Relaxed structures from a DFT study of an adlayer of atomic Cl on Mo(111)

They can include metastable forms and reference structures, such as a clean host or a free molecule. Learned potentials proposed many of the starting structures, and made any amorphous part.

A slab (Cl15Mo84), relaxed in rev-vdW-DF2 with the first 42 atoms held:
99
Lattice="11.7814 0 0 -5.8907 10.203 0 0 0 25" pbc="T T F"
Mo 9.257 0.486 6
Mo 1.683 1.943 6
Mo 5.891 3.401 6
Mo -1.683 4.859 6
Mo 2.525 6.316 6
Mo 6.732 7.774 6
Mo -0.841 9.231 6
Mo 6.732 0.972 6.909
Mo -0.841 2.429 6.909
Mo 3.366 3.887 6.909
Mo 7.574 5.344 6.909
Mo 0 6.802 6.909
Mo 4.208 8.26 6.909
Mo -3.366 9.717 6.909
Mo 0 0 7.818
Mo 4.208 1.458 7.818
Mo 8.415 2.915 7.818
Mo 0.842 4.373 7.818
Mo 5.049 5.83 7.818
Mo -2.525 7.288 7.818
Mo 1.683 8.745 7.818
Mo 9.257 0.486 8.727
Mo 1.683 1.943 8.727
Mo 5.891 3.401 8.727
Mo -1.683 4.859 8.727
Mo 2.525 6.316 8.727
Mo 6.732 7.774 8.727
Mo -0.841 9.231 8.727
Mo 6.732 0.972 9.636
Mo -0.841 2.429 9.636
Mo 3.366 3.887 9.636
Mo 7.574 5.344 9.636
Mo 0 6.802 9.636
Mo 4.208 8.26 9.636
Mo -3.366 9.717 9.636
Mo 0 0 10.545
Mo 4.208 1.458 10.545
Mo 8.415 2.915 10.545
Mo 0.842 4.373 10.545
Mo 5.049 5.83 10.545
Mo -2.525 7.288 10.545
Mo 1.683 8.745 10.545
Mo -1.692 4.842 11.448
Mo 9.255 0.484 11.458
Mo 1.684 1.942 11.463
Mo 5.882 3.389 11.454
Mo 2.539 6.318 11.462
Mo 6.735 7.789 11.458
Mo -0.841 9.247 11.451
Mo 7.547 5.341 12.33
Mo 0.01 6.804 12.275
Mo 6.742 0.98 12.388
Mo -0.85 2.386 12.38
Mo 3.379 3.862 12.367
Mo 4.239 8.277 12.396
Mo -3.383 9.732 12.394
Mo 11.764 0.006 13.325
Mo 8.414 2.892 13.299
Mo 0.831 4.344 13.278
Mo 5.058 5.831 13.28
Mo -2.541 7.28 13.255
Mo 1.715 8.776 13.3
Mo 4.2 1.467 13.356
Mo -1.709 4.824 14.087
Mo 2.589 6.297 14.121
Mo -0.846 9.243 14.123
Mo 1.61 1.96 14.237
Mo 5.919 3.425 14.188
Mo 9.241 0.478 14.292
Mo 6.751 7.795 14.258
Mo 0.006 6.793 14.868
Mo 7.608 5.325 15.034
Mo 6.619 0.933 15.136
Mo 3.333 3.97 15.128
Mo -3.231 9.669 15.101
Mo -0.906 2.571 15.233
Mo 4.159 8.167 15.229
Mo 0.787 4.524 15.809
Mo -2.389 7.214 15.765
Mo 1.598 8.611 15.807
Mo 5.065 5.768 15.919
Mo 0.054 0.118 15.995
Mo 8.342 3.062 15.955
Cl 5.138 2.807 16.451
Cl 2.201 1.458 16.554
Mo 4.458 0.521 16.679
Cl 9.643 0.891 16.661
Cl 6.197 7.946 16.664
Cl 8.516 5.587 17.321
Cl 0.054 6.814 17.304
Cl 2.564 4.474 17.44
Cl -0.569 3.459 17.521
Cl 3.223 8.033 17.533
Cl 0.768 10.144 17.509
Cl -2.658 8.806 17.616
Cl 7.777 2.771 18.23
Cl 5.453 5.373 18.192
Cl 0.158 0.203 18.437
Cl 4.224 1.25 18.951

A slab (Cl15Mo84), relaxed in rev-vdW-DF2 with the first 42 atoms held:
99
Lattice="11.7814 0 0 -5.8907 10.203 0 0 0 25" pbc="T T F"
Mo 9.257 0.486 6
Mo 1.683 1.943 6
Mo 5.891 3.401 6
Mo -1.683 4.859 6
Mo 2.525 6.316 6
Mo 6.732 7.774 6
Mo -0.841 9.231 6
Mo 6.732 0.972 6.909
Mo -0.841 2.429 6.909
Mo 3.366 3.887 6.909
Mo 7.574 5.344 6.909
Mo 0 6.802 6.909
Mo 4.208 8.26 6.909
Mo -3.366 9.717 6.909
Mo 0 0 7.818
Mo 4.208 1.458 7.818
Mo 8.415 2.915 7.818
Mo 0.842 4.373 7.818
Mo 5.049 5.83 7.818
Mo -2.525 7.288 7.818
Mo 1.683 8.745 7.818
Mo 9.257 0.486 8.727
Mo 1.683 1.943 8.727
Mo 5.891 3.401 8.727
Mo -1.683 4.859 8.727
Mo 2.525 6.316 8.727
Mo 6.732 7.774 8.727
Mo -0.841 9.231 8.727
Mo 6.732 0.972 9.636
Mo -0.841 2.429 9.636
Mo 3.366 3.887 9.636
Mo 7.574 5.344 9.636
Mo 0 6.802 9.636
Mo 4.208 8.26 9.636
Mo -3.366 9.717 9.636
Mo 0 0 10.545
Mo 4.208 1.458 10.545
Mo 8.415 2.915 10.545
Mo 0.842 4.373 10.545
Mo 5.049 5.83 10.545
Mo -2.525 7.288 10.545
Mo 1.683 8.745 10.545
Mo -1.693 4.842 11.445
Mo -0.848 9.255 11.436
Mo 9.26 0.481 11.47
Mo 1.684 1.948 11.477
Mo 5.879 3.395 11.458
Mo 2.543 6.308 11.468
Mo 6.722 7.779 11.455
Mo 7.543 5.329 12.342
Mo 0.016 6.795 12.264
Mo -3.389 9.729 12.33
Mo 6.753 0.988 12.353
Mo -0.826 2.379 12.414
Mo 3.378 3.867 12.398
Mo 4.229 8.268 12.395
Mo -2.546 7.28 13.241
Mo 8.421 2.892 13.291
Mo 0.825 4.332 13.289
Mo 5.06 5.827 13.313
Mo 1.697 8.771 13.28
Mo 5.878 10.194 13.33
Mo 4.203 1.492 13.359
Mo -1.713 4.813 14.076
Mo -0.843 9.264 14.061
Mo 5.927 3.401 14.244
Mo 2.594 6.303 14.159
Mo 6.752 7.747 14.225
Mo 9.302 0.454 14.339
Mo 1.719 1.919 14.307
Mo -0.004 6.825 14.843
Mo 6.696 0.907 15.035
Mo -3.271 9.676 15
Mo 7.664 5.339 15.091
Mo 3.266 3.98 15.172
Mo 4.022 8.172 15.222
Mo -0.885 2.521 15.264
Mo 0.714 4.591 15.796
Mo -2.371 7.319 15.757
Mo 1.501 8.685 15.826
Mo 8.349 3 15.902
Mo 0.123 0.007 16.007
Mo 5.175 5.723 16.037
Mo 4.287 1.08 16.166
Cl 5.137 3.381 16.568
Cl 6.067 7.888 16.566
Cl 1.115 2.032 16.698
Cl 9.672 0.971 16.808
Cl -0.081 7.051 17.283
Cl -2.589 9.234 17.304
Cl 6.391 0.186 17.388
Cl -1.099 3.928 17.389
Cl 8.295 5.996 17.407
Cl 2.43 4.72 17.456
Cl 3.125 8.196 17.547
Cl 7.625 2.992 18.152
Cl 3.684 1.726 18.443
Cl 5.261 5.728 18.412
Cl -5.578 10.017 18.467

A slab (Cl16Mo84), relaxed in rev-vdW-DF2 with the first 42 atoms held:
100
Lattice="11.7814 0 0 -5.8907 10.203 0 0 0 25" pbc="T T F"
Mo 9.257 0.486 6
Mo 1.683 1.943 6
Mo 5.891 3.401 6
Mo -1.683 4.859 6
Mo 2.525 6.316 6
Mo 6.732 7.774 6
Mo -0.841 9.231 6
Mo 6.732 0.972 6.909
Mo -0.841 2.429 6.909
Mo 3.366 3.887 6.909
Mo 7.574 5.344 6.909
Mo 0 6.802 6.909
Mo 4.208 8.26 6.909
Mo -3.366 9.717 6.909
Mo 0 0 7.818
Mo 4.208 1.458 7.818
Mo 8.415 2.915 7.818
Mo 0.842 4.373 7.818
Mo 5.049 5.83 7.818
Mo -2.525 7.288 7.818
Mo 1.683 8.745 7.818
Mo 9.257 0.486 8.727
Mo 1.683 1.943 8.727
Mo 5.891 3.401 8.727
Mo -1.683 4.859 8.727
Mo 2.525 6.316 8.727
Mo 6.732 7.774 8.727
Mo -0.841 9.231 8.727
Mo 6.732 0.972 9.636
Mo -0.841 2.429 9.636
Mo 3.366 3.887 9.636
Mo 7.574 5.344 9.636
Mo 0 6.802 9.636
Mo 4.208 8.26 9.636
Mo -3.366 9.717 9.636
Mo 0 0 10.545
Mo 4.208 1.458 10.545
Mo 8.415 2.915 10.545
Mo 0.842 4.373 10.545
Mo 5.049 5.83 10.545
Mo -2.525 7.288 10.545
Mo 1.683 8.745 10.545
Mo -0.832 9.227 11.446
Mo 9.256 0.487 11.452
Mo 1.682 1.95 11.458
Mo 5.887 3.403 11.451
Mo -1.686 4.856 11.468
Mo 2.522 6.318 11.458
Mo 6.747 7.781 11.459
Mo -0.847 2.405 12.35
Mo 7.555 5.354 12.333
Mo 0.019 6.793 12.331
Mo 6.75 0.98 12.373
Mo 3.353 3.899 12.381
Mo 4.227 8.257 12.405
Mo -3.375 9.718 12.374
Mo 4.218 1.453 13.277
Mo 8.412 2.914 13.315
Mo 0.816 4.366 13.333
Mo 5.043 5.84 13.26
Mo -2.526 7.305 13.293
Mo 1.7 8.743 13.292
Mo -5.885 10.195 13.268
Mo -1.697 4.828 14.144
Mo -0.844 9.259 14.123
Mo 9.288 0.445 14.226
Mo 1.637 1.929 14.165
Mo 5.867 3.442 14.181
Mo 2.548 6.332 14.24
Mo 6.763 7.829 14.268
Mo 6.725 0.94 15.001
Mo 3.346 3.802 14.954
Mo 7.615 5.344 14.997
Mo -0.034 6.824 14.993
Mo -0.872 2.446 15.057
Mo -3.22 9.781 15.139
Mo 4.231 8.269 15.2
Mo 5.123 5.817 15.83
Mo -2.436 7.213 15.82
Mo 0.023 0.085 15.863
Mo 1.565 8.715 15.884
Mo 0.567 4.412 16.089
Cl 2.833 1.809 16.436
Mo 8.351 3.234 16.386
Cl 8.62 0.84 16.615
Cl 5.866 2.605 16.553
Cl 2.699 5.486 16.554
Cl 6.207 7.877 16.741
Mo 4.827 0.353 16.805
Cl -1.235 3.292 17.294
Cl 8.259 5.568 17.347
Cl -0.41 6.384 17.372
Cl 3.309 8.208 17.516
Cl -2.797 8.944 17.543
Cl 0.029 0.54 18.125
Cl 5.24 5.111 18.105
Cl 0.494 9.275 18.051
Cl 1.366 3.725 18.34
Cl 7.97 2.839 18.756
Cl 4.374 1.262 18.969

A slab (Cl16Mo84), relaxed in rev-vdW-DF2 with the first 42 atoms held:
100
Lattice="11.7814 0 0 -5.8907 10.203 0 0 0 25" pbc="T T F"
Mo 9.257 0.486 6
Mo 1.683 1.943 6
Mo 5.891 3.401 6
Mo -1.683 4.859 6
Mo 2.525 6.316 6
Mo 6.732 7.774 6
Mo -0.841 9.231 6
Mo 6.732 0.972 6.909
Mo -0.841 2.429 6.909
Mo 3.366 3.887 6.909
Mo 7.574 5.344 6.909
Mo 0 6.802 6.909
Mo 4.208 8.26 6.909
Mo -3.366 9.717 6.909
Mo 0 0 7.818
Mo 4.208 1.458 7.818
Mo 8.415 2.915 7.818
Mo 0.842 4.373 7.818
Mo 5.049 5.83 7.818
Mo -2.525 7.288 7.818
Mo 1.683 8.745 7.818
Mo 9.257 0.486 8.727
Mo 1.683 1.943 8.727
Mo 5.891 3.401 8.727
Mo -1.683 4.859 8.727
Mo 2.525 6.316 8.727
Mo 6.732 7.774 8.727
Mo -0.841 9.231 8.727
Mo 6.732 0.972 9.636
Mo -0.841 2.429 9.636
Mo 3.366 3.887 9.636
Mo 7.574 5.344 9.636
Mo 0 6.802 9.636
Mo 4.208 8.26 9.636
Mo -3.366 9.717 9.636
Mo 0 0 10.545
Mo 4.208 1.458 10.545
Mo 8.415 2.915 10.545
Mo 0.842 4.373 10.545
Mo 5.049 5.83 10.545
Mo -2.525 7.288 10.545
Mo 1.683 8.745 10.545
Mo 9.251 0.484 11.449
Mo 5.881 3.393 11.444
Mo -0.839 9.237 11.449
Mo 1.687 1.944 11.456
Mo -1.688 4.854 11.452
Mo 2.531 6.312 11.459
Mo 6.734 7.781 11.457
Mo 7.554 5.355 12.333
Mo 0.024 6.79 12.3
Mo 6.744 0.984 12.373
Mo -0.855 2.404 12.368
Mo 3.364 3.876 12.397
Mo 4.224 8.249 12.416
Mo -3.384 9.722 12.373
Mo 4.221 1.435 13.34
Mo 8.414 2.905 13.28
Mo 0.837 4.353 13.315
Mo 5.053 5.832 13.283
Mo -2.539 7.301 13.277
Mo 1.709 8.753 13.299
Mo 5.868 10.19 13.282
Mo -1.692 4.842 14.107
Mo -0.843 9.255 14.126
Mo 1.58 1.943 14.175
Mo 5.933 3.461 14.165
Mo 2.572 6.261 14.241
Mo 9.22 0.474 14.271
Mo 6.743 7.796 14.292
Mo -0.048 6.802 14.922
Mo 3.382 3.724 15.015
Mo 6.628 0.949 15.088
Mo -0.882 2.507 15.12
Mo 7.656 5.359 15.076
Mo -3.248 9.753 15.088
Mo 4.177 8.245 15.217
Mo -2.407 7.296 15.804
Mo 1.594 8.646 15.791
Mo 11.745 0.057 15.865
Mo 8.412 3.024 15.896
Mo 5.164 5.886 15.9
Mo 0.607 4.498 16.078
Cl 2.423 1.962 16.485
Cl 5.228 2.977 16.462
Mo 4.474 0.698 16.593
Cl 2.766 5.463 16.566
Cl 9.608 0.895 16.698
Cl 6.189 7.937 16.744
Cl -1.334 3.695 17.279
Cl 8.288 5.872 17.406
Cl -0.145 6.9 17.354
Cl -2.718 9.036 17.492
Cl 0.722 10.176 17.473
Cl 3.214 8.252 17.572
Cl 0.457 0.478 18.183
Cl 7.641 2.873 18.167
Cl 5.246 5.417 18.246
Cl 1.257 3.996 18.435
Cl 4.247 1.373 18.889

A slab (Cl16Mo84), relaxed in rev-vdW-DF2 with the first 42 atoms held:
100
Lattice="11.7814 0 0 -5.8907 10.203 0 0 0 25" pbc="T T F"
Mo 9.257 0.486 6
Mo 1.683 1.943 6
Mo 5.891 3.401 6
Mo -1.683 4.859 6
Mo 2.525 6.316 6
Mo 6.732 7.774 6
Mo -0.841 9.231 6
Mo 6.732 0.972 6.909
Mo -0.841 2.429 6.909
Mo 3.366 3.887 6.909
Mo 7.574 5.344 6.909
Mo 0 6.802 6.909
Mo 4.208 8.26 6.909
Mo -3.366 9.717 6.909
Mo 0 0 7.818
Mo 4.208 1.458 7.818
Mo 8.415 2.915 7.818
Mo 0.842 4.373 7.818
Mo 5.049 5.83 7.818
Mo -2.525 7.288 7.818
Mo 1.683 8.745 7.818
Mo 9.257 0.486 8.727
Mo 1.683 1.943 8.727
Mo 5.891 3.401 8.727
Mo -1.683 4.859 8.727
Mo 2.525 6.316 8.727
Mo 6.732 7.774 8.727
Mo -0.841 9.231 8.727
Mo 6.732 0.972 9.636
Mo -0.841 2.429 9.636
Mo 3.366 3.887 9.636
Mo 7.574 5.344 9.636
Mo 0 6.802 9.636
Mo 4.208 8.26 9.636
Mo -3.366 9.717 9.636
Mo 0 0 10.545
Mo 4.208 1.458 10.545
Mo 8.415 2.915 10.545
Mo 0.842 4.373 10.545
Mo 5.049 5.83 10.545
Mo -2.525 7.288 10.545
Mo 1.683 8.745 10.545
Mo -0.832 9.227 11.446
Mo 9.256 0.487 11.452
Mo 1.682 1.95 11.458
Mo 5.887 3.403 11.451
Mo -1.686 4.856 11.468
Mo 2.522 6.318 11.458
Mo 6.747 7.781 11.459
Mo -0.847 2.406 12.349
Mo 7.556 5.354 12.333
Mo 0.019 6.793 12.331
Mo 6.75 0.98 12.373
Mo 3.353 3.899 12.38
Mo 4.227 8.257 12.405
Mo -3.375 9.718 12.374
Mo 4.218 1.453 13.276
Mo 8.412 2.913 13.315
Mo 0.816 4.366 13.333
Mo 5.043 5.84 13.259
Mo -2.525 7.305 13.293
Mo 1.7 8.743 13.292
Mo -5.885 10.196 13.269
Mo -1.697 4.827 14.145
Mo -0.844 9.26 14.123
Mo 9.288 0.445 14.227
Mo 1.638 1.928 14.165
Mo 5.867 3.442 14.18
Mo 2.548 6.332 14.24
Mo 6.763 7.829 14.268
Mo 6.724 0.94 15
Mo 3.346 3.802 14.955
Mo 7.615 5.344 14.997
Mo -0.035 6.825 14.993
Mo -0.872 2.447 15.058
Mo -3.219 9.78 15.14
Mo 4.231 8.269 15.199
Mo 5.123 5.816 15.829
Mo -2.436 7.213 15.82
Mo 0.023 0.084 15.863
Mo 1.565 8.717 15.884
Mo 0.568 4.412 16.09
Cl 2.834 1.809 16.435
Mo 8.353 3.235 16.386
Cl 8.621 0.841 16.615
Cl 5.867 2.603 16.553
Cl 2.7 5.486 16.554
Cl 6.207 7.877 16.74
Mo 4.827 0.352 16.807
Cl -1.235 3.292 17.295
Cl 8.259 5.568 17.347
Cl -0.41 6.384 17.373
Cl 3.309 8.208 17.515
Cl -2.797 8.942 17.544
Cl 0.03 0.541 18.125
Cl 5.241 5.111 18.105
Cl 0.495 9.274 18.053
Cl 1.367 3.726 18.34
Cl 7.97 2.838 18.756
Cl 4.373 1.262 18.97

A slab (Cl18Mo84), relaxed in rev-vdW-DF2 with the first 42 atoms held:
102
Lattice="11.7814 0 0 -5.8907 10.203 0 0 0 25" pbc="T T F"
Mo 9.257 0.486 6
Mo 1.683 1.943 6
Mo 5.891 3.401 6
Mo -1.683 4.859 6
Mo 2.525 6.316 6
Mo 6.732 7.774 6
Mo -0.841 9.231 6
Mo 6.732 0.972 6.909
Mo -0.841 2.429 6.909
Mo 3.366 3.887 6.909
Mo 7.574 5.344 6.909
Mo 0 6.802 6.909
Mo 4.208 8.26 6.909
Mo -3.366 9.717 6.909
Mo 0 0 7.818
Mo 4.208 1.458 7.818
Mo 8.415 2.915 7.818
Mo 0.842 4.373 7.818
Mo 5.049 5.83 7.818
Mo -2.525 7.288 7.818
Mo 1.683 8.745 7.818
Mo 9.257 0.486 8.727
Mo 1.683 1.943 8.727
Mo 5.891 3.401 8.727
Mo -1.683 4.859 8.727
Mo 2.525 6.316 8.727
Mo 6.732 7.774 8.727
Mo -0.841 9.231 8.727
Mo 6.732 0.972 9.636
Mo -0.841 2.429 9.636
Mo 3.366 3.887 9.636
Mo 7.574 5.344 9.636
Mo 0 6.802 9.636
Mo 4.208 8.26 9.636
Mo -3.366 9.717 9.636
Mo 0 0 10.545
Mo 4.208 1.458 10.545
Mo 8.415 2.915 10.545
Mo 0.842 4.373 10.545
Mo 5.049 5.83 10.545
Mo -2.525 7.288 10.545
Mo 1.683 8.745 10.545
Mo 1.675 1.931 11.443
Mo -0.843 9.24 11.438
Mo 9.271 0.487 11.492
Mo 5.898 3.403 11.478
Mo -1.703 4.855 11.454
Mo 2.537 6.319 11.451
Mo 6.731 7.778 11.467
Mo -0.84 2.418 12.327
Mo 3.361 3.89 12.319
Mo -0.001 6.812 12.312
Mo 6.742 0.979 12.378
Mo 7.55 5.331 12.393
Mo 4.225 8.249 12.397
Mo -3.394 9.721 12.372
Mo 0.834 4.376 13.225
Mo 4.207 1.46 13.28
Mo 5.054 5.811 13.337
Mo -2.539 7.289 13.252
Mo 1.713 8.737 13.301
Mo 8.391 2.902 13.363
Mo -5.879 10.189 13.403
Mo -1.679 4.853 14.111
Mo -0.915 9.281 14.088
Mo 9.268 0.479 14.21
Mo 1.674 1.96 14.17
Mo 5.86 3.368 14.249
Mo 2.499 6.275 14.186
Mo 6.762 7.764 14.222
Mo -0.012 6.792 14.939
Mo -0.838 2.511 15.009
Mo 3.257 3.888 14.956
Mo 4.192 8.254 15.032
Mo 6.786 0.88 15.141
Mo 7.677 5.33 15.17
Mo -3.295 9.721 15.162
Mo -2.436 7.213 15.767
Mo 4.271 1.601 15.914
Mo 0.696 4.45 15.88
Mo 8.595 2.81 16.104
Mo 4.778 5.621 16.25
Cl 0.109 8.948 16.285
Cl 1.671 1.274 16.486
Mo 11.303 0.028 16.573
Cl 6.383 3.882 16.62
Cl 6.039 7.899 16.565
Cl 2.709 6.853 16.679
Mo 2.455 9.271 16.731
Cl 3.676 3.703 17.286
Cl -0.629 6.184 17.259
Cl 10.557 2.107 17.353
Cl 8.075 6.121 17.429
Cl -2.789 8.918 17.387
Cl 7.525 1.171 17.501
Cl 4.659 1.04 18.193
Cl 0.992 3.901 18.179
Cl 4.071 9.417 18.37
Cl 8.634 3.649 18.594
Cl 5.06 5.982 18.64
Cl 0.75 0.103 18.822
Cl 1.351 8.551 18.859

A slab (Cl18Mo84), relaxed in rev-vdW-DF2 with the first 42 atoms held:
102
Lattice="11.7814 0 0 -5.8907 10.203 0 0 0 25" pbc="T T F"
Mo 9.257 0.486 6
Mo 1.683 1.943 6
Mo 5.891 3.401 6
Mo -1.683 4.859 6
Mo 2.525 6.316 6
Mo 6.732 7.774 6
Mo -0.841 9.231 6
Mo 6.732 0.972 6.909
Mo -0.841 2.429 6.909
Mo 3.366 3.887 6.909
Mo 7.574 5.344 6.909
Mo 0 6.802 6.909
Mo 4.208 8.26 6.909
Mo -3.366 9.717 6.909
Mo 0 0 7.818
Mo 4.208 1.458 7.818
Mo 8.415 2.915 7.818
Mo 0.842 4.373 7.818
Mo 5.049 5.83 7.818
Mo -2.525 7.288 7.818
Mo 1.683 8.745 7.818
Mo 9.257 0.486 8.727
Mo 1.683 1.943 8.727
Mo 5.891 3.401 8.727
Mo -1.683 4.859 8.727
Mo 2.525 6.316 8.727
Mo 6.732 7.774 8.727
Mo -0.841 9.231 8.727
Mo 6.732 0.972 9.636
Mo -0.841 2.429 9.636
Mo 3.366 3.887 9.636
Mo 7.574 5.344 9.636
Mo 0 6.802 9.636
Mo 4.208 8.26 9.636
Mo -3.366 9.717 9.636
Mo 0 0 10.545
Mo 4.208 1.458 10.545
Mo 8.415 2.915 10.545
Mo 0.842 4.373 10.545
Mo 5.049 5.83 10.545
Mo -2.525 7.288 10.545
Mo 1.683 8.745 10.545
Mo -1.673 4.856 11.44
Mo 2.521 6.33 11.44
Mo 9.252 0.473 11.488
Mo 1.682 1.934 11.476
Mo 5.889 3.387 11.452
Mo 6.739 7.795 11.454
Mo -0.837 9.232 11.464
Mo 3.374 3.882 12.316
Mo 7.587 5.338 12.313
Mo 4.2 8.262 12.331
Mo 6.718 0.959 12.396
Mo -0.837 2.412 12.377
Mo 0.02 6.826 12.371
Mo -3.361 9.741 12.395
Mo 5.058 5.832 13.224
Mo 4.188 1.459 13.338
Mo 8.398 2.891 13.3
Mo 0.845 4.365 13.276
Mo -2.51 7.296 13.253
Mo 0.003 0.024 13.362
Mo 1.669 8.742 13.404
Mo -1.601 4.894 14.086
Mo 6.727 7.77 14.111
Mo 9.242 0.478 14.212
Mo 1.668 1.98 14.249
Mo 5.867 3.44 14.18
Mo 2.543 6.302 14.165
Mo -0.859 9.208 14.229
Mo 7.571 5.357 14.941
Mo 6.73 0.986 15.03
Mo 3.423 3.977 14.955
Mo 4.277 8.21 15.006
Mo -0.949 2.427 15.136
Mo -0.027 6.734 15.16
Mo -3.429 9.631 15.171
Mo -2.632 7.244 15.767
Mo 0.929 4.24 15.911
Mo 5.186 5.909 15.878
Mo 5.711 10.096 16.098
Mo 4.155 1.793 16.253
Cl -2.404 4.181 16.283
Cl 1.955 6.673 16.48
Cl 1.848 1.27 16.623
Mo 1.946 9.151 16.577
Cl -0.391 9.772 16.571
Mo 8.485 1.984 16.73
Cl 6.257 2.966 16.683
Cl 3.046 3.706 17.282
Cl 7.35 6.196 17.261
Cl -0.976 6.705 17.385
Cl 4.12 8.752 17.352
Cl -2.947 8.891 17.428
Cl 10.716 1.64 17.497
Cl 0.253 4.196 18.189
Cl 4.56 5.929 18.177
Cl 7.8 0.515 18.37
Cl 4.325 1.373 18.645
Cl -5.366 9.641 18.6
Cl 1.393 8.046 18.822
Cl 8.418 3.303 18.857
